Crystal record: TiNb2Pt (Ama2)

The starting structure is a guess, made by putting other elements into another crystal's structure, and relaxing or resizing it with learned potentials.

How was it computed?
Our DFT code relaxed the cell in r2SCAN, with our DFT code's soft PAW datasets, plane waves to 500 eV, Gaussian smearing of 0.1 eV. A copy was also relaxed with the hybrid HSE06 (our DFT code).

Computing times, on virtual CPUs of a shared AMD EPYC server
Method | k-points | One run
r2SCAN (our DFT code) | 8×8×8 | 2 min on 1 CPU
mBEEF (VASP) | 8×8×8 | not given
r2SCAN+SOC (our DFT code) | 8×8×8 | 2.4 min on 2 CPUs
HSE06 (our DFT code) | 7×7×7 | 56 s on 8 CPUs
HISS (our DFT code) | 7×7×7 | 54 s on 8 CPUs
One run is the wall time to compute the 8-atom cell from scratch, at fixed geometry with those k-points, plus any analysis of its bands, orbitals and charges, which differs between methods.

The resistivity is only the part that phonons cause in a perfect, ordered crystal, by the Boltzmann equation with harmonic phonons and no thermal expansion. In tests, half of 74 compounds measured 1.1 to 2 times r2SCAN's value, or 1.2 to 2.1 times PBEsol's, in part from their defects. A quarter measured more, carbides often several times as much, and a few about a third less than was computed. Spin-orbit coupling is left out, and can matter with Pt: in tests with Ta, W, Re, Ir and Pt, leaving it out put the resistivity 4 to 36% low. The mean over directions is the inverse of the mean conductivity, and is near a polycrystal's value. HSE06 tends to make a metal's bands too wide and its moments too large, so a GGA is often nearer to measurement.

What does the calculation predict?
Property | r2SCAN | HSE06
Formation energy (eV/atom) | −0.586 | −0.626
Volume per atom (Å³) | 16.80 | 16.61
Resistivity from phonons at 300 K (mean over directions), in μΩ cm | 44.2 | n/a

It has no band gap in r2SCAN, and the states at the Fermi level are mainly Nb d and Ti d. It has none in HSE06 or HISS either.

What is known of its stability?
At 0 K, r2SCAN finds no imaginary vibration in a supercell of 64 atoms.

Where are the atoms?
The crystal is orthorhombic (Ama2). Its primitive cell in fractional coordinates:
a, b, c = 5.136, 5.115, 5.115 Å; α, β, γ = 90.16°, 90°, 90°
Ti 0.25 0.1254 0.877
Ti 0.75 0.877 0.1254
Nb 0 0.3733 0.3733
Nb 0.5 0.3733 0.3733
Nb 0.25 0.6262 0.8761
Nb 0.75 0.8761 0.6262
Pt 0.25 0.879 0.3718
Pt 0.75 0.3718 0.879